Relaxed structures from a DFT study of O on N's site at the threading mixed (a+c) dislocation in AlN (P63mc)

They can include metastable forms and reference structures, such as a clean host or a free molecule. Learned potentials proposed many of the starting structures, and made any amorphous part.

The defect in the dipole's cell (Al336N335O, charge -1), relaxed in r2SCAN:
672
Lattice="18.421 -18.8895 1.8583 18.7425 18.8895 -2.6399 0 0 9.9566" pbc="T T T"
N 13.653 11.679 -1.649
N 22.915 11.654 -1.534
Al 27.492 7.229 -1.42
N 16.755 11.725 -1.412
N 19.864 11.69 -1.397
Al 25.947 9.851 -1.27
N 21.605 14.374 -1.255
N 15.554 14.488 -1.251
N 18.569 14.414 -1.196
Al 26.067 4.576 -1.074
Al 24.439 7.206 -1.091
Al 13.546 9.888 -1.101
Al 15.126 7.186 -0.977
Al 22.887 9.87 -0.994
Al 24.478 12.52 -1.009
Al 23.026 4.526 -0.865
Al 18.266 7.209 -0.874
Al 21.371 7.202 -0.912
Al 16.677 9.909 -0.904
Al 19.803 9.891 -0.872
Al 15.182 12.659 -0.856
N 20.417 17.101 -0.943
N 17.345 17.158 -0.908
Al 16.831 4.511 -0.796
Al 19.95 4.519 -0.78
Al 18.335 12.597 -0.751
Al 21.43 12.569 -0.8
Al 31.373 1.218 -0.691
Al 24.807 1.868 -0.726
Al 34.483 0.975 -0.624
Al 18.66 1.822 -0.594
Al 21.739 1.826 -0.636
Al 17.08 15.328 -0.513
Al 20.129 15.285 -0.536
N 31.871 4.667 -0.305
Al 18.927 18.011 -0.237
Al 9.438 0.459 -0.069
Al 33.406 3.688 -0.096
N 7.094 4.419 -0.009
Al 6.554 0.782 0.064
Al 3.499 0.869 0.078
Al 13.175 -3.683 0.233
N 28.988 4.627 0.315
N 8.833 7.099 0.308
Al 5.431 3.542 0.395
N 10.377 4.273 0.491
N 27.444 7.244 0.46
N 10.4 9.892 0.47
N 8.732 -4.67 0.64
Al 8.619 3.442 0.609
N 25.907 9.878 0.615
Al 11.772 -6.38 0.709
Al 30.528 -6.277 0.74
N 31.084 -4.506 0.718
Al 30.557 3.845 0.735
Al 7.194 6.214 0.704
N 11.968 7.112 0.674
N 7.186 -7.28 0.796
N 26.052 4.556 0.807
N 24.418 7.209 0.796
N 13.553 9.896 0.818
Al 29.022 6.386 0.876
N 15.138 7.175 0.935
N 22.862 9.887 0.898
N 24.427 12.56 0.878
Al 10.263 -9.029 0.974
Al 10.283 -3.877 1.008
N 32.689 -1.596 0.964
N 13.672 4.411 0.972
N 23.034 4.512 1.026
N 18.274 7.204 1.03
N 21.368 7.201 0.983
Al 27.479 8.998 1.037
N 16.682 9.913 1.004
N 19.793 9.901 1.028
N 27.92 1.94 1.057
N 16.849 4.491 1.111
N 19.965 4.507 1.12
Al 10.362 6.132 1.056
N 21.394 12.596 1.097
N 15.179 12.659 1.06
Al 8.755 -6.419 1.208
N 5.846 -4.579 1.179
N 31.395 1.373 1.205
N 24.836 1.835 1.172
Al 11.939 8.973 1.227
N 18.314 12.617 1.153
Al 32.487 -3.463 1.271
N 29.546 -0.579 1.251
N 34.496 1.03 1.283
N 12.491 1.617 1.33
N 15.59 1.765 1.309
N 18.68 1.804 1.307
N 21.761 1.809 1.263
Al 25.987 6.34 1.292
N 26.606 -0.816 1.397
Al 27.623 3.73 1.356
Al 13.556 6.26 1.435
Al 24.418 8.981 1.371
N 20.064 15.323 1.363
N 16.989 15.354 1.391
N 7.801 -1.969 1.505
N 20.485 -0.901 1.497
N 23.553 -0.888 1.451
Al 12.149 3.447 1.544
Al 22.93 6.307 1.533
Al 15.096 9.003 1.5
Al 13.549 11.73 1.458
N 4.743 -1.835 1.622
N 11.311 -1.331 1.631
N 14.335 -0.993 1.63
N 17.413 -0.915 1.552
Al 24.606 3.638 1.606
Al 16.72 6.309 1.61
Al 19.842 6.311 1.635
Al 18.235 9.008 1.606
Al 21.343 8.987 1.563
Al 22.927 11.649 1.555
Al 16.715 11.719 1.646
N 22.322 -14.387 1.717
N 19.204 -14.344 1.732
Al 7.403 -3.751 1.739
N 19.212 -3.611 1.728
N 22.29 -3.612 1.684
N 25.385 -3.586 1.695
N 28.495 -3.465 1.683
Al 34.285 -0.805 1.661
Al 31.306 -0.575 1.729
Al 15.312 3.585 1.719
Al 21.539 3.615 1.73
Al 19.85 11.682 1.681
N 18.877 18.051 1.66
N 20.922 -6.319 1.849
N 9.41 0.49 1.794
Al 26.439 1 1.806
Al 29.537 1.293 1.837
Al 18.442 3.615 1.768
N 33.385 3.771 1.777
Al 21.576 14.354 1.831
Al 15.34 14.45 1.818
N 16.148 -14.281 1.886
N 20.928 -11.689 1.869
N 24.076 -11.734 1.928
N 19.423 -8.996 1.947
N 22.54 -9.022 1.918
N 17.833 -6.311 1.946
N 24.042 -6.323 1.868
N 16.158 -3.633 1.852
Al 20.258 0.91 1.946
Al 23.343 0.924 1.886
Al 18.501 14.385 1.884
Al 18.84 -17.981 1.967
N 17.832 -11.652 1.969
N 25.687 -9.028 2.042
N 27.201 -6.278 2.034
Al 4.425 -3.645 2.001
Al 28.232 -1.67 2.027
N 6.563 0.821 1.954
Al 14.115 0.838 2.007
N 3.518 0.899 1.977
Al 17.179 0.901 1.979
Al 33.017 1.987 2.029
N 16.341 -8.985 2.124
N 13.147 -3.759 2.099
Al 22.063 -1.796 2.134
Al 25.146 -1.76 2.098
Al 20.383 17.073 2.133
Al 20.731 -15.298 2.222
N 14.77 -11.615 2.244
N 14.775 -6.345 2.178
Al 18.99 -1.8 2.184
Al 11.169 0.527 2.178
Al 17.303 17.119 2.159
Al 17.66 -15.267 2.302
Al 20.781 -4.508 2.344
Al 23.88 -4.497 2.334
Al 15.928 -1.824 2.272
Al 9.482 -1.476 2.335
Al 6.352 -1.015 2.29
N 5.454 3.576 2.303
Al 22.473 -12.615 2.424
N 13.27 -8.98 2.445
Al 17.722 -4.508 2.436
Al 27.048 -4.409 2.384
Al 12.888 -1.97 2.394
Al 3.259 -0.923 2.357
Al 19.372 -12.586 2.45
Al 20.979 -9.904 2.502
Al 24.102 -9.924 2.545
Al 19.396 -7.203 2.507
Al 22.495 -7.211 2.465
N 8.632 3.443 2.499
N 30.426 3.73 2.506
Al 16.317 -12.548 2.64
Al 17.898 -9.886 2.612
Al 25.637 -7.186 2.559
N 11.72 -6.348 2.587
N 30.422 -6.344 2.595
Al 14.711 -4.555 2.647
N 7.222 6.231 2.614
N 11.73 -11.606 2.662
Al 16.341 -7.208 2.683
Al 8.191 1.602 2.656
Al 5.113 1.747 2.667
Al 2.03 1.801 2.675
Al 27.242 -9.946 2.753
Al 30.548 -4.411 2.825
N 10.153 -3.664 2.779
Al 31.967 4.611 2.81
N 28.96 6.364 2.756
Al 14.842 -9.864 2.875
N 10.212 -9.002 2.855
Al 28.78 -7.158 2.902
N 27.43 8.978 2.92
Al 13.298 -12.497 3.035
Al 13.299 -7.217 3.008
N 10.417 6.133 2.979
N 8.699 -6.365 3.087
Al 11.708 -4.562 3.107
N 32.319 -3.419 3.132
Al 7.099 4.385 3.055
N 11.97 8.971 3.145
N 27.524 3.669 3.221
N 25.933 6.312 3.178
Al 11.793 -9.865 3.262
N 13.583 6.249 3.345
N 24.381 8.966 3.259
N 12.137 3.454 3.439
Al 29.089 4.616 3.426
N 22.891 6.286 3.427
Al 8.806 7.103 3.373
N 15.105 9.021 3.408
N 22.911 11.655 3.445
N 13.555 11.81 3.363
Al 10.27 -7.256 3.452
N 24.542 3.603 3.496
N 16.714 6.301 3.514
N 19.818 6.296 3.534
N 18.234 9.011 3.509
N 21.325 8.982 3.459
N 7.298 -3.665 3.605
N 34.237 -0.777 3.554
N 31.3 -0.573 3.606
N 15.292 3.565 3.625
N 21.492 3.586 3.628
Al 10.421 4.311 3.578
Al 27.491 7.231 3.559
Al 10.375 9.935 3.552
N 16.731 11.744 3.559
N 19.854 11.695 3.581
N 26.392 0.97 3.703
N 29.507 1.273 3.728
N 18.409 3.591 3.671
Al 11.949 7.143 3.734
Al 25.946 9.852 3.708
N 21.589 14.374 3.724
N 15.36 14.507 3.745
Al 8.849 -4.629 3.76
N 20.213 0.879 3.846
N 23.293 0.891 3.786
N 18.52 14.412 3.784
N 18.859 -17.947 3.869
Al 7.232 -7.264 3.894
N 4.352 -3.598 3.892
N 28.189 -1.681 3.934
N 14.088 0.802 3.902
N 17.142 0.867 3.877
N 33.009 2.03 3.911
Al 26.066 4.575 3.904
Al 24.438 7.206 3.888
Al 13.503 9.957 3.875
N 22.018 -1.828 4.033
N 25.101 -1.791 3.997
Al 32.633 -1.713 4.022
Al 13.649 4.462 4.033
Al 15.114 7.208 3.999
Al 22.886 9.87 3.985
Al 24.475 12.52 3.97
N 20.406 17.1 4.034
N 20.749 -15.27 4.125
N 18.944 -1.834 4.082
N 11.15 0.556 4.053
Al 27.879 2.013 4.145
Al 23.028 4.524 4.112
Al 18.263 7.214 4.104
Al 21.37 7.202 4.066
Al 16.667 9.921 4.073
Al 19.799 9.893 4.106
Al 15.161 12.654 4.136
N 17.322 17.158 4.061
N 17.667 -15.232 4.197
N 20.742 -4.533 4.242
N 23.845 -4.524 4.237
N 15.885 -1.864 4.168
N 9.427 -1.374 4.236
N 6.295 -0.96 4.192
Al 24.816 1.86 4.248
Al 16.828 4.518 4.181
Al 19.95 4.521 4.198
Al 18.324 12.596 4.233
Al 21.425 12.568 4.179
N 19.371 -12.566 4.347
N 22.485 -12.594 4.327
Al 5.854 -4.601 4.279
N 17.674 -4.538 4.329
N 26.987 -4.459 4.297
N 12.869 -2.025 4.272
N 3.204 -0.876 4.257
Al 34.477 0.967 4.348
Al 31.377 1.211 4.273
Al 21.743 1.825 4.341
N 20.971 -9.898 4.401
N 19.366 -7.214 4.403
N 22.477 -7.222 4.369
Al 29.553 -0.547 4.359
Al 12.494 1.686 4.4
Al 15.575 1.798 4.384
Al 18.661 1.823 4.384
Al 17.023 15.335 4.444
Al 20.107 15.284 4.44
N 16.302 -12.522 4.526
N 17.875 -9.879 4.504
N 24.11 -9.922 4.453
N 25.631 -7.207 4.475
N 14.646 -4.592 4.53
Al 23.541 -0.87 4.528
Al 26.599 -0.788 4.464
N 8.141 1.665 4.547
Al 17.364 -17.044 4.59
N 16.295 -7.221 4.572
Al 7.747 -2.043 4.605
Al 17.399 -0.891 4.63
Al 20.47 -0.884 4.575
N 1.986 1.843 4.575
N 5.072 1.794 4.567
N 27.269 -9.953 4.673
N 30.145 -4.324 4.745
Al 4.709 -1.867 4.7
Al 11.283 -1.209 4.727
Al 14.324 -0.949 4.706
N 31.884 4.677 4.676
Al 18.917 18.009 4.74
Al 19.242 -14.376 4.815
Al 22.344 -14.414 4.791
N 14.803 -9.866 4.761
N 28.792 -7.152 4.814
Al 19.203 -3.594 4.808
Al 22.278 -3.595 4.758
Al 25.379 -3.56 4.759
Al 28.503 -3.441 4.798
N 13.259 -12.499 4.912
Al 20.945 -11.7 4.947
N 13.24 -7.243 4.891
Al 20.917 -6.305 4.927
Al 24.028 -6.3 4.943
Al 16.159 -3.607 4.938
Al 9.438 0.459 4.909
Al 33.41 3.685 4.883
Al 16.208 -14.322 4.978
Al 24.074 -11.74 4.998
Al 19.437 -8.993 5.029
Al 22.539 -9.015 4.993
Al 17.84 -6.298 5.03
N 11.622 -4.641 4.974
Al 6.554 0.783 5.043
N 7.098 4.425 4.971
Al 17.869 -11.666 5.056
N 11.745 -9.883 5.143
Al 25.673 -9.014 5.109
Al 27.168 -6.228 5.098
Al 3.498 0.87 5.057
Al 16.37 -8.982 5.213
Al 13.175 -3.683 5.211
Al 14.828 -11.634 5.337
N 10.211 -7.285 5.331
Al 14.798 -6.325 5.273
N 28.984 4.64 5.287
N 8.841 7.119 5.292
Al 5.433 3.544 5.374
N 27.444 7.248 5.439
Al 13.315 -8.993 5.539
N 10.378 4.28 5.471
N 10.422 9.958 5.47
Al 30.338 -6.032 5.551
N 8.729 -4.67 5.62
Al 8.621 3.445 5.589
N 25.907 9.879 5.593
Al 11.772 -6.38 5.687
Al 30.556 3.869 5.695
Al 7.2 6.224 5.684
N 11.969 7.128 5.652
Al 11.791 -11.633 5.76
N 7.184 -7.279 5.774
N 26.049 4.562 5.784
N 24.417 7.212 5.774
N 13.546 9.936 5.782
N 13.671 4.416 5.949
Al 29.022 6.394 5.855
N 15.133 7.187 5.909
N 22.862 9.887 5.876
N 24.428 12.56 5.857
Al 10.262 -9.028 5.952
Al 10.282 -3.878 5.987
N 32.646 -1.593 5.952
N 27.919 1.955 6.033
N 23.03 4.517 6.003
Al 10.366 6.142 6.034
N 18.273 7.206 6.007
N 21.366 7.202 5.961
Al 27.479 9.001 6.015
N 16.684 9.919 5.979
N 19.794 9.902 6.005
N 15.213 12.678 6.044
N 24.823 1.851 6.144
N 16.847 4.494 6.088
N 19.962 4.509 6.097
N 18.321 12.619 6.135
N 21.396 12.596 6.075
Al 8.754 -6.419 6.186
N 5.84 -4.579 6.158
N 29.531 -0.565 6.241
N 31.397 1.368 6.177
N 21.756 1.812 6.24
Al 11.949 8.994 6.204
Al 32.387 -3.378 6.343
N 26.556 -0.766 6.35
N 34.489 1.031 6.256
N 12.49 1.619 6.307
N 15.589 1.767 6.287
N 18.677 1.805 6.284
Al 27.623 3.744 6.332
Al 25.986 6.344 6.27
Al 24.418 8.982 6.349
N 20.071 15.324 6.335
N 17.012 15.37 6.335
N 23.537 -0.88 6.425
Al 13.556 6.266 6.412
Al 13.557 11.782 6.396
N 17.323 -17.003 6.488
N 7.799 -1.969 6.483
N 17.411 -0.914 6.53
N 20.48 -0.899 6.474
Al 12.15 3.45 6.522
Al 22.928 6.309 6.511
Al 15.093 9.017 6.471
Al 21.343 8.988 6.542
Al 22.929 11.648 6.534
O 28.119 -3.253 6.551
N 4.738 -1.835 6.6
N 11.311 -1.33 6.61
N 14.335 -0.992 6.608
Al 34.277 -0.796 6.633
Al 24.6 3.648 6.583
Al 16.717 6.313 6.586
Al 19.84 6.312 6.613
Al 18.235 9.009 6.585
Al 16.728 11.715 6.64
N 18.882 18.052 6.637
N 22.323 -14.385 6.696
N 19.204 -14.344 6.711
Al 7.399 -3.751 6.718
N 19.209 -3.611 6.706
N 22.278 -3.609 6.659
N 25.344 -3.568 6.665
Al 31.288 -0.539 6.718
Al 15.311 3.588 6.697
Al 18.44 3.616 6.745
Al 21.536 3.617 6.707
Al 19.855 11.681 6.662
N 20.93 -11.688 6.848
N 20.924 -6.318 6.828
N 16.157 -3.633 6.83
N 9.41 0.49 6.772
Al 26.419 1.035 6.779
Al 29.546 1.345 6.826
N 33.385 3.768 6.756
Al 15.423 14.448 6.82
Al 21.581 14.354 6.808
Al 18.838 -17.982 6.946
N 16.149 -14.282 6.864
N 17.833 -11.652 6.948
N 24.081 -11.727 6.908
N 19.425 -8.996 6.926
N 22.544 -9.02 6.896
N 17.833 -6.31 6.925
N 24.048 -6.316 6.851
N 6.561 0.821 6.932
Al 20.255 0.912 6.924
Al 23.337 0.932 6.862
Al 18.514 14.392 6.859
N 25.699 -9.009 7.021
N 27.219 -6.208 7.012
Al 4.417 -3.645 6.979
Al 28.146 -1.536 6.998
Al 14.114 0.839 6.985
N 3.516 0.897 6.955
Al 17.177 0.902 6.957
Al 33.015 1.987 7.009
N 16.342 -8.984 7.102
N 13.148 -3.758 7.077
Al 22.054 -1.793 7.11
Al 25.12 -1.74 7.071
Al 17.315 17.12 7.142
Al 20.387 17.074 7.111
Al 20.732 -15.297 7.201
N 14.773 -11.612 7.222
N 14.776 -6.344 7.156
Al 18.986 -1.8 7.162
Al 11.169 0.528 7.156
Al 17.66 -15.268 7.279
Al 20.775 -4.507 7.322
Al 23.858 -4.489 7.315
Al 15.927 -1.823 7.25
Al 9.482 -1.475 7.313
Al 6.35 -1.015 7.268
Al 3.254 -0.924 7.335
N 5.454 3.576 7.281
Al 19.373 -12.585 7.429
Al 22.476 -12.611 7.403
N 13.271 -8.979 7.423
Al 22.499 -7.21 7.445
Al 17.72 -4.508 7.415
Al 26.955 -4.375 7.374
Al 12.888 -1.969 7.372
Al 20.982 -9.903 7.48
Al 24.112 -9.915 7.523
Al 19.397 -7.203 7.486
Al 25.659 -7.167 7.539
N 30.501 -6.06 7.549
N 8.634 3.444 7.478
N 30.421 3.717 7.464
Al 16.318 -12.548 7.618
N 11.732 -11.603 7.64
Al 17.899 -9.886 7.59
N 11.721 -6.348 7.566
Al 14.711 -4.555 7.625
Al 8.19 1.602 7.634
Al 5.111 1.747 7.645
N 7.225 6.234 7.592
Al 27.26 -9.913 7.735
Al 16.342 -7.208 7.662
Al 2.027 1.8 7.653
N 28.962 6.359 7.736
N 10.212 -9.001 7.833
N 10.154 -3.664 7.756
Al 31.962 4.602 7.785
Al 14.843 -9.862 7.854
Al 28.873 -7.031 7.861
N 27.432 8.977 7.898
Al 13.302 -12.49 8.014
Al 13.3 -7.216 7.986
Al 7.099 4.386 8.032
N 10.418 6.131 7.956
N 8.7 -6.364 8.065
Al 11.709 -4.561 8.085
N 11.985 8.958 8.122
Al 11.794 -9.863 8.24
N 32.334 -3.413 8.204
N 27.525 3.672 8.199
N 25.933 6.313 8.156
N 24.382 8.966 8.237
N 13.586 6.242 8.324
Al 8.81 7.105 8.348
Al 10.271 -7.255 8.43
N 12.136 3.452 8.416
Al 29.095 4.608 8.409
N 22.891 6.286 8.405
N 15.135 8.981 8.38
N 21.328 8.981 8.437
N 34.256 -0.765 8.523
N 24.539 3.609 8.474
N 16.722 6.289 8.491
N 19.821 6.294 8.512
N 18.243 9.003 8.487
Al 10.392 9.935 8.511
N 7.3 -3.665 8.582
N 31.303 -0.56 8.587
N 15.293 3.562 8.604
N 18.41 3.588 8.648
N 21.492 3.587 8.606
Al 10.418 4.308 8.554
Al 8.851 -4.629 8.737
N 26.375 0.991 8.681
N 29.511 1.287 8.712
Al 11.95 7.132 8.713
N 18.854 -17.949 8.848
Al 30.676 -4.251 8.781
N 20.211 0.878 8.824
N 23.288 0.895 8.764
Al 7.233 -7.263 8.873
N 4.355 -3.598 8.869
N 28.117 -1.594 8.865
N 14.087 0.801 8.88
N 17.141 0.867 8.856
N 33.01 2.029 8.892
N 22.011 -1.827 9.011
N 25.084 -1.778 8.975
Al 32.664 -1.65 9.035
N 11.15 0.556 9.031
Al 13.649 4.457 9.012
N 20.748 -15.271 9.103
N 15.884 -1.864 9.146
N 18.942 -1.835 9.06
Al 27.874 2.013 9.126
N 17.666 -15.233 9.175
N 20.74 -4.533 9.221
N 23.837 -4.518 9.218
N 9.427 -1.375 9.213
N 6.295 -0.961 9.17
N 3.206 -0.876 9.234
N 19.371 -12.566 9.325
N 22.486 -12.592 9.305
N 22.484 -7.222 9.347
Al 5.856 -4.601 9.256
N 17.673 -4.539 9.307
N 26.951 -4.425 9.265
N 12.869 -2.026 9.25
Al 29.542 -0.55 9.328
N 20.973 -9.897 9.379
N 24.116 -9.918 9.43
N 19.368 -7.214 9.381
Al 12.493 1.685 9.378
Al 15.575 1.796 9.363
N 16.301 -12.523 9.504
N 17.876 -9.879 9.482
N 25.659 -7.197 9.451
N 14.646 -4.593 9.508
Al 23.53 -0.865 9.51
Al 26.567 -0.76 9.462
N 8.141 1.664 9.525
N 5.072 1.793 9.544
Al 17.361 -17.044 9.567
N 27.281 -9.941 9.649
N 16.296 -7.222 9.55
Al 7.747 -2.044 9.583
Al 17.398 -0.891 9.609
Al 20.467 -0.884 9.554
N 1.987 1.843 9.552
N 14.803 -9.868 9.739
Al 22.272 -3.594 9.739
Al 28.49 -3.376 9.699
Al 4.71 -1.867 9.678
Al 11.283 -1.21 9.705
Al 14.323 -0.949 9.684
Al 19.242 -14.376 9.792
Al 22.344 -14.413 9.769
N 28.887 -7.096 9.785
Al 19.202 -3.595 9.787
Al 25.36 -3.546 9.752
N 13.257 -12.504 9.892
Al 20.945 -11.7 9.925
N 13.24 -7.244 9.869
Al 20.921 -6.305 9.904
Al 24.039 -6.298 9.918
Al 16.158 -3.608 9.916
Al 16.207 -14.322 9.957
Al 17.869 -11.666 10.034
Al 24.076 -11.738 9.975
Al 19.438 -8.993 10.007
Al 22.542 -9.014 9.971
Al 17.841 -6.298 10.009
N 11.622 -4.641 9.952
N 11.746 -9.885 10.121
Al 25.679 -9.009 10.088
Al 27.203 -6.21 10.083
Al 16.37 -8.983 10.191
Al 14.827 -11.637 10.317
N 10.212 -7.286 10.309
Al 14.798 -6.326 10.251
Al 13.315 -8.993 10.518
Al 11.791 -11.634 10.739
N 17.325 -17.001 11.466
